Relaxed structures from a DFT study of these cases:
- an In vacancy near the interface of amorphous HfO2 on amorphous In3GaZn2O8
- an In vacancy with added H near the interface of amorphous HfO2 on amorphous In3GaZn2O8

They can include metastable forms and reference structures, such as a clean host or a free molecule. Learned potentials proposed many of the starting structures, and made any amorphous part.

A periodic cell (Ga10HHf40In29O160Zn20, charge +2, net moment 2 μB), relaxed in r2SCAN:
260
Lattice="11 0 0 0 11 0 0 0 26.6804" pbc="T T T"
In 1.714 9.235 0.241
O 4.344 5.732 0.336
O 5.052 0.016 0.508
Ga 0.829 4.077 0.739
O 3.462 8.254 0.735
O 10.507 5.396 0.932
In 9.624 1.823 0.953
Zn 5.057 1.887 1.051
O 0.397 7.789 1.141
O 6.984 5.292 1.435
Zn 6.89 7.374 1.406
O 7.393 9.642 1.473
O 8.838 7.337 1.583
In 9.578 9.398 1.788
In 1.893 0.953 1.893
O 0.573 2.601 1.917
In 4.864 9.502 1.94
O 0.666 10.234 1.871
O 1.934 5.053 1.978
In 3.646 6.51 2.112
Zn 7.184 0.432 2.189
In 8.868 5.263 2.332
O 3.558 2.164 2.379
Ga 0.713 6.444 2.408
O 9.191 0.415 2.51
O 6.387 2.27 2.516
Zn 5.898 4.119 2.464
O 9.112 3.196 2.779
O 5.386 7.61 2.78
O 3.116 10.423 2.892
Zn 2.995 3.791 3.245
O 2.093 7.328 3.325
O 4.574 5.016 3.497
O 5.78 10.709 3.537
In 1.5 9.261 3.62
O 10.492 5.907 3.683
Zn 4.232 0.867 3.784
O 10.227 9.083 3.882
Zn 7.724 2.353 3.95
In 10.952 3.374 3.966
O 7.875 5.645 4.231
O 0.614 1.29 4.298
In 9.919 0.096 4.548
In 5.77 6.577 4.659
In 9.251 7.374 4.699
O 1.826 3.906 4.756
O 7.994 0.662 5.025
O 7.286 8.069 5.031
In 6.616 9.944 5.314
O 3.498 1.426 5.443
O 7.006 3.062 5.655
O 9.752 3.648 5.652
O 3.817 6.939 5.669
O 1.832 9.455 5.663
Ga 8.077 4.606 5.783
In 2.553 5.286 6.102
In 1.52 1.187 6.192
O 6.279 5.418 6.337
O 4.701 9.758 6.33
Ga 3.291 8.538 6.38
O 10.645 0.026 6.586
O 10.037 7.935 6.567
Zn 5.358 3.608 6.696
Ga 4.252 0.491 6.838
In 7.571 1.447 7.005
Zn 0.428 9.205 7.034
O 0.912 5.507 7.342
O 7.292 10.387 7.278
O 8.768 5.363 7.434
O 5.507 1.672 7.457
O 3.747 4.269 7.452
In 10.513 3.947 7.669
O 2.724 0.366 7.853
O 0.812 2.256 7.932
Ga 9.334 7.056 7.96
O 8.999 2.384 8.133
Zn 6.798 5.955 8.079
O 2.543 8.211 8.076
O 4.981 7.385 8.543
In 10.3 0.657 8.569
Zn 1.553 6.611 8.777
O 7.705 7.517 8.77
O 0.484 9.765 8.995
O 6.21 4.446 9.138
In 6.967 9.512 9.085
Zn 5.352 1.256 9.443
Zn 2.088 1.949 9.375
O 10.597 7.117 9.397
In 2.691 9.873 9.39
In 4.134 4.447 9.526
O 4.843 7.175 9.741
O 8.927 10.133 9.714
O 4.856 10.333 9.663
O 7.192 1.419 9.783
O 9.972 4.312 9.804
O 3.943 2.429 9.875
In 7.932 3.465 9.851
O 2.639 5.782 10.133
Ga 10.278 8.92 10.206
O 10.402 1.206 10.547
O 2.36 0.415 10.757
Ga 9.802 5.958 10.807
O 1.639 3.015 11.134
O 6.531 9.048 11.114
In 8.439 0.668 11.255
O 8.027 5.361 11.283
O 9.198 7.771 11.377
In 7.128 7.164 11.649
H 3.71 7.996 11.567
O 3.279 8.874 11.552
Ga 5.048 10.067 11.607
In 10.629 3.058 11.658
Zn 0.771 0.371 11.817
O 8.529 2.754 11.826
In 3.558 1.954 11.945
O 0.107 9.491 11.88
O 4.025 4.108 12.03
In 2.058 4.917 11.982
O 5.411 0.849 12.214
O 10.925 5.353 12.152
O 5.268 6.817 12.573
In 1.497 8.361 12.939
Zn 8.084 4.236 12.991
O 8.118 10.636 13
O 10.818 1.428 13.145
Ga 4.935 5.139 13.224
In 9.286 8.886 13.202
O 2.221 6.474 13.458
O 2.62 0.994 13.564
O 5.119 9.802 13.585
O 6.369 4.136 13.74
O 1.187 3.884 13.866
O 7.698 7.642 13.853
O 10.742 7.634 13.982
Zn 5.791 8.016 14.075
Hf 6.325 0.4 14.225
O 9.307 4.653 14.388
Hf 0.124 5.649 14.388
Zn 3.39 10.422 14.442
Zn 9.78 0.715 14.748
Hf 1.182 2.045 14.676
O 2.34 8.771 14.784
O 5.234 1.935 15.049
O 4.309 5.291 14.985
O 0.46 10.866 15.339
O 8.035 0.438 15.377
Zn 8.31 6.738 15.493
Hf 3.135 6.937 15.464
O 10.434 2.409 15.665
Hf 5.849 3.917 15.735
O 4.901 7.94 15.736
O 1.531 5.796 15.96
O 5.747 10.706 16.078
O 2.46 2.429 16.198
O 10.043 6.007 16.234
O 7.527 2.835 16.326
O 6.981 5.482 16.32
O 3.058 10.793 16.341
Hf 9.293 3.92 16.408
Hf 1.341 9.735 16.706
Hf 4.332 1.257 16.833
O 7.67 7.986 16.961
Hf 5.823 8.956 17.232
Hf 7.813 0.975 17.325
O 4.695 3.413 17.3
O 2.501 7.817 17.331
O 10.808 8.309 17.389
O 0.106 4.115 17.602
O 9.49 10.713 17.639
Hf 0.632 6.433 17.716
Hf 1.988 3.336 17.906
O 8.628 4.671 18.184
O 5.948 1.287 18.261
O 9.221 2.094 18.271
Hf 7.084 6.034 18.316
Hf 9.038 8.834 18.318
O 5.327 7.4 18.435
O 4.495 9.911 18.529
O 7.226 10.056 18.495
O 1.276 10.682 18.485
O 3.357 1.912 18.656
O 2.175 5.169 18.753
O 0.881 2.144 19.121
Hf 10.471 0.572 19.249
O 5.99 4.822 19.305
Hf 5.238 3.016 19.426
Hf 10.031 3.691 19.447
Hf 3.603 8.154 19.387
O 10.664 5.876 19.515
O 8.339 7.211 19.456
O 1.474 7.715 19.746
O 10.004 9.502 19.985
Hf 5.901 10.717 20.042
Hf 2.497 0.683 20.077
O 6.82 2.427 20.478
O 4.511 1.047 20.707
O 9.811 1.954 20.718
O 8.682 4.523 20.717
Hf 1.517 5.78 20.667
O 3.621 6.589 20.666
O 2.712 9.711 20.727
O 5.088 9.056 20.916
O 0.634 0.192 21.008
O 0.466 4 21.045
O 4.299 3.701 21.128
Hf 9.275 6.364 21.142
Hf 0.695 9.081 21.196
O 7.343 10.674 21.375
O 2.294 1.939 21.699
O 0.087 6.984 21.889
Hf 7.479 3.47 21.981
Hf 0.311 2.148 22.083
O 8.007 7.626 22.081
Hf 4.399 5.496 22.221
O 6.411 5.197 22.384
O 2.256 5.637 22.55
Hf 4.141 2.156 22.642
Hf 3.898 9.134 22.591
Hf 8.195 9.536 22.666
O 1.953 8.564 22.82
O 10.208 9.409 22.793
O 4.188 0.035 23.104
O 8.862 5.385 23.079
O 6.181 2.354 23.243
O 8.879 2.62 23.28
O 4.797 7.369 23.278
O 4.028 4.053 23.62
O 0.594 0.674 23.718
O 0.426 3.255 23.814
Hf 7.255 6.586 23.8
Hf 1.339 6.867 23.834
O 7.268 8.646 24.27
O 8.602 10.925 24.264
O 3.202 1.838 24.547
Hf 9.711 4.213 24.543
Hf 7.507 1.715 24.684
Hf 10.497 10.256 24.688
O 6.126 0.186 24.918
O 10.927 5.905 24.921
O 3.733 9.197 24.858
O 5.751 5.792 24.997
O 2.793 6.301 25.064
Hf 4.119 0.122 25.245
O 0.568 8.5 25.238
Hf 1.162 1.905 25.254
O 8.045 3.507 25.507
O 8.398 6.26 25.498
Hf 3.856 4.309 25.593
Hf 4.478 7.374 25.585
Hf 7.271 9.883 26.065
O 10.83 0.581 26.196
O 10.596 3.134 26.203
O 9.28 9.152 26.225
O 5.304 3.137 26.317
O 2.175 3.491 26.297
Zn 6.756 4.689 26.303
Hf 10.021 7.114 26.36
O 2.371 0.296 26.486
O 6.023 8.291 26.563
O 7.908 0.958 26.666

A periodic cell (Ga10HHf40In29O160Zn20), relaxed in r2SCAN:
260
Lattice="11 0 0 0 11 0 0 0 26.6804" pbc="T T T"
O 4.359 5.727 0.324
In 1.726 9.226 0.255
O 5.076 0.006 0.491
Ga 0.835 4.075 0.741
O 3.48 8.246 0.714
O 10.507 5.386 0.921
In 9.621 1.818 0.971
Zn 5.108 1.871 1.072
O 0.405 7.776 1.129
O 7.009 5.275 1.437
Zn 6.902 7.351 1.401
O 7.4 9.658 1.48
O 8.846 7.332 1.558
In 9.59 9.382 1.806
In 1.906 0.941 1.902
O 0.594 2.591 1.913
In 4.887 9.495 1.929
O 0.68 10.219 1.873
O 1.946 5.056 1.962
In 3.661 6.502 2.102
Zn 7.217 0.41 2.302
O 3.58 2.153 2.373
In 8.894 5.258 2.352
Ga 0.733 6.448 2.413
O 9.215 0.396 2.523
Zn 5.947 4.101 2.496
O 6.424 2.254 2.551
O 9.129 3.179 2.759
O 5.402 7.602 2.756
O 3.134 10.409 2.86
Zn 3.027 3.784 3.245
O 2.116 7.347 3.29
O 4.594 5.016 3.462
O 5.774 10.689 3.546
In 1.52 9.269 3.648
O 10.51 5.928 3.679
Zn 4.228 0.849 3.794
O 10.24 9.061 3.887
Zn 7.766 2.392 4.026
In 10.986 3.32 3.973
O 7.901 5.625 4.227
O 0.627 1.235 4.294
In 9.914 0.063 4.589
In 5.776 6.581 4.645
O 1.846 3.936 4.727
In 9.274 7.355 4.748
O 7.992 0.657 5.04
O 7.305 8.078 4.973
In 6.618 9.936 5.329
O 3.459 1.364 5.434
O 9.75 3.58 5.602
O 3.813 6.938 5.626
O 7.02 3.063 5.725
O 1.875 9.466 5.668
Ga 8.076 4.611 5.821
In 2.574 5.273 6.128
In 1.51 1.064 6.216
O 6.324 5.469 6.305
O 4.71 9.737 6.34
Ga 3.322 8.5 6.439
O 10.038 7.917 6.609
O 10.657 10.943 6.594
Ga 4.242 0.47 6.84
Zn 5.458 3.688 6.952
In 7.535 1.427 7.076
Zn 0.502 9.115 7.107
O 0.904 5.489 7.325
O 7.258 10.361 7.279
O 8.859 5.305 7.391
O 5.466 1.667 7.453
O 3.768 4.381 7.526
In 10.533 3.9 7.636
O 2.732 0.329 7.872
O 0.828 2.215 7.923
Zn 6.492 6.221 8.036
Ga 9.358 6.964 7.984
O 2.375 8.229 8.029
O 9.043 2.344 8.107
In 10.278 0.602 8.572
O 5.219 7.677 8.591
Zn 1.505 6.584 8.8
O 6.241 4.387 8.893
O 7.805 7.433 8.872
In 6.738 9.365 8.99
O 0.446 9.773 9.055
Zn 2.119 2.031 9.369
O 10.595 7.105 9.436
In 2.673 9.854 9.427
Zn 5.282 1.365 9.45
In 4.206 4.732 9.589
O 8.826 10.116 9.648
O 7.144 1.506 9.695
O 4.802 10.442 9.711
In 7.931 3.522 9.791
O 9.979 4.314 9.798
O 3.932 2.615 9.882
O 5.098 6.905 9.879
O 2.508 5.812 10.206
Ga 10.165 8.91 10.191
O 10.328 1.175 10.546
O 2.345 0.463 10.756
Ga 9.757 5.956 10.834
In 6.901 7.103 11.123
O 6.583 9.161 11.134
In 8.312 0.643 11.166
O 1.597 3.006 11.175
O 7.968 5.324 11.238
H 3.606 7.962 11.237
O 9.076 7.735 11.354
O 3.189 8.827 11.439
In 10.571 3.032 11.61
Ga 5.074 10.12 11.595
Zn 0.717 0.353 11.753
O 8.482 2.746 11.801
In 3.546 2 11.926
O 0.026 9.479 11.876
In 2.016 4.904 12.01
O 4.014 4.163 12.065
O 5.43 0.909 12.228
O 10.863 5.327 12.186
O 5.425 6.792 12.618
In 1.465 8.34 12.886
Zn 8.061 4.253 12.962
O 8.117 10.724 13.003
O 10.844 1.434 13.132
In 9.191 8.851 13.137
Ga 4.973 5.156 13.245
O 2.218 6.48 13.473
O 2.652 1.048 13.588
O 5.081 9.829 13.554
O 6.367 4.09 13.773
O 1.189 3.911 13.911
O 10.723 7.615 13.938
Zn 5.85 8.05 14.021
O 7.736 7.86 14.15
Hf 6.33 0.406 14.207
O 9.26 4.683 14.405
Hf 0.097 5.664 14.387
Zn 3.363 10.434 14.417
Zn 9.751 0.726 14.66
Hf 1.17 2.056 14.66
O 2.296 8.792 14.754
O 4.319 5.308 15.006
O 5.242 1.935 15.08
O 8.036 0.457 15.388
Hf 3.131 6.956 15.427
O 0.445 10.908 15.361
O 10.4 2.423 15.642
Zn 8.341 6.758 15.551
Hf 5.843 3.924 15.749
O 4.89 7.972 15.698
O 1.534 5.823 15.966
O 5.756 10.7 16.081
O 2.448 2.406 16.21
O 6.988 5.475 16.348
O 10.052 6.006 16.262
O 3.061 10.775 16.341
O 7.516 2.843 16.369
Hf 9.282 3.922 16.398
Hf 1.327 9.752 16.682
Hf 4.33 1.244 16.826
O 7.645 7.942 17.072
Hf 5.816 8.939 17.207
Hf 7.815 0.97 17.321
O 4.665 3.416 17.315
O 2.501 7.83 17.334
O 10.8 8.312 17.401
O 0.117 4.105 17.602
Hf 0.642 6.442 17.711
O 9.493 10.703 17.654
Hf 2.002 3.334 17.902
O 8.637 4.669 18.201
O 5.943 1.286 18.264
O 9.232 2.083 18.282
Hf 7.096 6.035 18.329
Hf 9.034 8.833 18.342
O 5.299 7.387 18.426
O 4.5 9.903 18.53
O 7.228 10.064 18.499
O 1.277 10.681 18.49
O 3.357 1.903 18.664
O 2.183 5.171 18.76
O 0.888 2.146 19.131
Hf 10.477 0.57 19.248
O 5.986 4.82 19.314
Hf 5.235 3.012 19.417
Hf 10.044 3.685 19.438
Hf 3.594 8.15 19.355
O 10.675 5.867 19.524
O 8.351 7.2 19.495
O 1.468 7.714 19.75
O 10.001 9.502 20.011
Hf 5.907 10.715 20.033
Hf 2.499 0.679 20.076
O 6.821 2.424 20.479
O 4.516 1.045 20.709
O 9.817 1.949 20.726
O 8.698 4.51 20.725
Hf 1.525 5.776 20.664
O 3.621 6.601 20.671
O 2.72 9.706 20.726
O 5.104 9.058 20.917
O 0.641 0.189 21.015
O 4.296 3.698 21.126
O 0.474 3.997 21.057
Hf 9.293 6.35 21.149
Hf 0.703 9.079 21.199
O 7.346 10.668 21.379
O 2.3 1.935 21.705
O 0.099 6.981 21.9
Hf 7.486 3.464 21.976
Hf 0.317 2.147 22.084
O 8.027 7.62 22.094
Hf 4.407 5.495 22.21
O 6.42 5.194 22.378
Hf 4.148 2.153 22.637
O 2.266 5.632 22.55
Hf 3.913 9.13 22.579
Hf 8.207 9.533 22.667
O 1.966 8.561 22.821
O 10.222 9.403 22.803
O 4.191 0.033 23.1
O 8.869 5.375 23.084
O 6.188 2.352 23.24
O 8.891 2.616 23.278
O 4.812 7.362 23.273
O 4.042 4.053 23.618
O 0.603 0.671 23.726
O 0.433 3.251 23.82
Hf 7.265 6.585 23.8
Hf 1.35 6.866 23.832
O 7.276 8.648 24.271
O 8.617 10.925 24.256
O 3.213 1.839 24.547
Hf 9.721 4.209 24.548
Hf 7.521 1.71 24.678
Hf 10.505 10.251 24.698
O 3.757 9.195 24.848
O 6.137 0.186 24.905
O 10.937 5.902 24.918
O 5.765 5.784 24.995
O 2.806 6.301 25.059
Hf 4.13 0.119 25.241
O 0.581 8.499 25.239
Hf 1.169 1.899 25.262
O 8.047 3.509 25.497
O 8.407 6.258 25.492
Hf 3.869 4.3 25.592
Hf 4.493 7.372 25.579
Hf 7.278 9.896 26.078
O 10.841 0.576 26.204
O 10.6 3.123 26.207
O 9.286 9.155 26.225
O 5.311 3.125 26.324
O 2.179 3.495 26.289
Zn 6.759 4.68 26.31
Hf 10.026 7.111 26.362
O 2.383 0.289 26.481
O 7.927 0.961 26.644
O 6.04 8.285 26.564

A periodic cell (Ga10HHf40In29O160Zn20), relaxed in r2SCAN:
260
Lattice="11 0 0 0 11 0 0 0 26.6804" pbc="T T T"
O 4.343 5.731 0.321
In 1.718 9.243 0.261
O 5.059 0.001 0.514
Ga 0.837 4.066 0.749
O 3.468 8.251 0.719
O 10.511 5.385 0.925
In 9.629 1.82 0.957
Zn 5.05 1.865 1.075
O 0.391 7.783 1.13
O 7.003 5.289 1.418
Zn 6.901 7.378 1.413
O 7.419 9.636 1.47
O 8.848 7.325 1.591
In 9.603 9.378 1.801
O 0.567 2.596 1.918
O 0.691 10.21 1.903
In 1.878 0.947 1.98
O 1.93 5.025 2.003
In 4.854 9.491 1.95
In 3.648 6.487 2.1
Zn 7.213 0.414 2.227
In 8.873 5.244 2.341
O 3.56 2.154 2.412
Zn 5.915 4.094 2.416
Ga 0.717 6.438 2.4
O 9.224 0.398 2.492
O 6.413 2.253 2.517
O 5.38 7.592 2.748
O 9.124 3.181 2.791
O 3.123 10.402 2.935
Zn 3.013 3.783 3.318
O 2.106 7.327 3.271
O 4.594 4.988 3.437
O 5.794 10.698 3.52
O 10.498 5.901 3.677
In 1.525 9.233 3.686
Zn 4.257 0.853 3.808
O 10.25 9.082 3.901
Zn 7.721 2.383 3.99
In 10.969 3.39 3.994
O 7.868 5.592 4.234
O 0.687 1.292 4.277
In 9.958 0.128 4.529
In 5.764 6.532 4.631
In 9.235 7.355 4.685
O 1.844 3.88 4.831
O 7.271 8.051 4.887
O 8.014 0.655 4.987
In 6.639 9.913 5.294
O 3.522 1.378 5.463
O 3.833 6.833 5.61
O 7.027 3.032 5.72
O 9.751 3.667 5.658
O 1.821 9.19 5.735
Ga 8.035 4.617 5.845
In 1.565 1.289 6.241
O 4.719 9.672 6.247
In 2.595 5.231 6.252
O 6.255 5.426 6.337
Ga 3.357 8.397 6.439
O 10.699 0.113 6.543
O 9.848 7.994 6.564
Ga 4.23 0.366 6.845
Zn 5.433 3.526 6.872
Zn 0.298 9.21 6.938
In 7.607 1.379 7.015
O 7.393 10.309 7.214
O 8.736 5.37 7.444
O 0.938 5.608 7.388
O 5.524 1.511 7.452
O 3.761 4.131 7.546
In 10.51 4.057 7.652
O 2.695 0.208 7.808
O 0.871 2.394 7.935
Ga 9.146 7.104 7.967
O 9.053 2.307 8.135
Zn 6.494 6.012 8.116
O 2.984 7.944 8.198
In 10.414 0.636 8.593
O 6.317 4.087 8.847
O 7.525 7.564 8.793
O 0.526 9.765 8.831
Zn 1.541 6.646 9.02
In 7.055 9.721 9.136
O 10.423 7.032 9.298
H 4.483 7.13 9.298
In 2.636 9.686 9.339
Zn 5.29 1.229 9.431
Zn 2.032 2.916 9.368
In 4.356 4.485 9.625
O 5.165 6.497 9.605
O 7.191 1.071 9.707
O 9.111 10.053 9.721
O 4.776 10.285 9.711
In 8.008 3.357 9.773
O 10.03 4.242 9.8
O 3.902 2.406 9.937
O 2.334 5.062 9.917
Ga 10.56 8.798 10.249
O 10.512 1.214 10.563
O 1.46 8.036 10.605
Ga 9.76 5.928 10.777
In 6.935 7.125 11.032
O 7.947 5.289 11.128
In 8.552 0.565 11.239
O 6.629 9.171 11.153
O 2.52 10.883 11.181
O 1.663 2.806 11.327
O 9.135 7.677 11.336
Ga 5.132 10.168 11.639
O 8.483 2.695 11.747
In 10.599 3.067 11.686
Zn 0.753 0.407 11.935
In 3.647 2.034 12.027
O 4.105 4.197 11.989
In 2.062 4.876 12.003
O 10.879 9.655 12.031
O 3.185 9.862 12.043
O 10.884 5.251 12.13
O 5.466 0.944 12.256
O 5.495 6.838 12.557
In 1.462 8.294 12.707
Zn 8.071 4.267 12.901
O 8.111 10.72 13.04
In 9.206 8.819 13.109
O 10.786 1.514 13.198
Ga 5.034 5.211 13.204
O 2.287 6.454 13.405
O 2.654 1.122 13.616
O 5.237 9.84 13.633
O 6.392 4.096 13.731
O 1.234 3.918 13.897
O 10.762 7.549 13.857
Zn 5.911 8.036 14.029
Hf 6.393 0.414 14.228
O 7.785 7.836 14.16
Zn 3.354 10.395 14.285
O 9.285 4.636 14.359
Hf 0.108 5.653 14.366
Zn 9.796 0.716 14.741
Hf 1.193 2.084 14.706
O 2.281 8.756 14.679
O 4.354 5.324 14.949
O 5.235 1.945 15.069
O 8.087 0.428 15.419
Hf 3.134 6.976 15.37
O 0.503 10.946 15.368
Zn 8.366 6.761 15.569
O 10.435 2.44 15.7
Hf 5.848 3.921 15.72
O 4.902 7.979 15.687
O 1.547 5.843 15.941
O 2.474 2.43 16.235
O 10.06 5.988 16.236
O 5.84 10.764 16.158
O 7.519 2.826 16.345
O 7.007 5.463 16.336
O 3.12 10.76 16.266
Hf 9.275 3.921 16.391
Hf 1.394 9.75 16.653
Hf 4.352 1.245 16.821
O 7.645 7.947 17.07
Hf 5.817 8.949 17.201
Hf 7.803 0.953 17.332
O 4.711 3.426 17.311
O 2.515 7.846 17.314
O 10.809 8.311 17.379
O 0.129 4.125 17.614
Hf 0.656 6.448 17.694
O 9.495 10.702 17.659
Hf 2.007 3.345 17.924
O 8.639 4.668 18.198
O 5.948 1.294 18.299
O 9.229 2.081 18.289
Hf 7.094 6.037 18.321
Hf 9.048 8.829 18.333
O 5.306 7.397 18.426
O 4.495 9.912 18.53
O 7.235 10.053 18.519
O 1.307 10.682 18.465
O 3.374 1.919 18.668
O 2.199 5.189 18.756
O 0.897 2.141 19.128
Hf 10.492 0.569 19.237
O 5.993 4.837 19.331
Hf 3.599 8.152 19.347
Hf 5.249 3.023 19.419
Hf 10.044 3.683 19.433
O 10.679 5.878 19.52
O 8.353 7.197 19.488
O 1.474 7.719 19.74
O 10.014 9.497 20.004
Hf 5.915 10.716 20.036
Hf 2.515 0.675 20.066
O 6.826 2.441 20.497
O 4.522 1.043 20.719
O 9.832 1.942 20.724
O 8.709 4.508 20.731
Hf 1.525 5.783 20.658
O 3.622 6.608 20.674
O 2.729 9.704 20.726
O 5.111 9.058 20.919
O 0.656 0.184 21.003
O 0.486 3.995 21.045
O 4.294 3.699 21.127
Hf 9.294 6.353 21.138
Hf 0.711 9.079 21.192
O 7.349 10.681 21.39
O 2.309 1.929 21.702
O 0.099 6.983 21.897
Hf 7.49 3.477 21.99
Hf 0.331 2.144 22.077
O 8.029 7.619 22.092
Hf 4.402 5.493 22.206
O 6.415 5.2 22.381
O 2.264 5.632 22.547
Hf 4.152 2.148 22.637
Hf 3.916 9.131 22.576
Hf 8.21 9.533 22.662
O 1.968 8.56 22.82
O 10.224 9.407 22.798
O 4.195 0.03 23.11
O 8.859 5.37 23.09
O 6.191 2.356 23.255
O 8.892 2.61 23.284
O 4.813 7.365 23.278
O 4.039 4.05 23.616
O 0.61 0.667 23.727
O 0.438 3.245 23.817
Hf 7.258 6.587 23.797
Hf 1.348 6.867 23.826
O 7.276 8.649 24.265
O 8.614 10.918 24.264
Hf 9.727 4.197 24.539
O 3.214 1.836 24.554
Hf 7.522 1.704 24.682
Hf 10.509 10.246 24.691
O 6.132 0.186 24.926
O 10.93 5.904 24.913
O 3.744 9.194 24.855
O 5.756 5.782 24.993
O 2.8 6.297 25.055
O 0.584 8.498 25.24
Hf 4.125 0.114 25.252
Hf 1.176 1.889 25.269
O 8.055 3.5 25.506
O 8.395 6.267 25.5
Hf 3.864 4.303 25.587
Hf 4.484 7.374 25.581
Hf 7.282 9.879 26.069
O 10.842 0.564 26.204
O 10.603 3.12 26.203
O 9.29 9.141 26.22
O 2.175 3.5 26.289
Zn 6.768 4.689 26.291
O 5.299 3.138 26.352
Hf 10.024 7.106 26.355
O 2.383 0.303 26.507
O 6.037 8.283 26.555
O 7.923 0.954 26.658
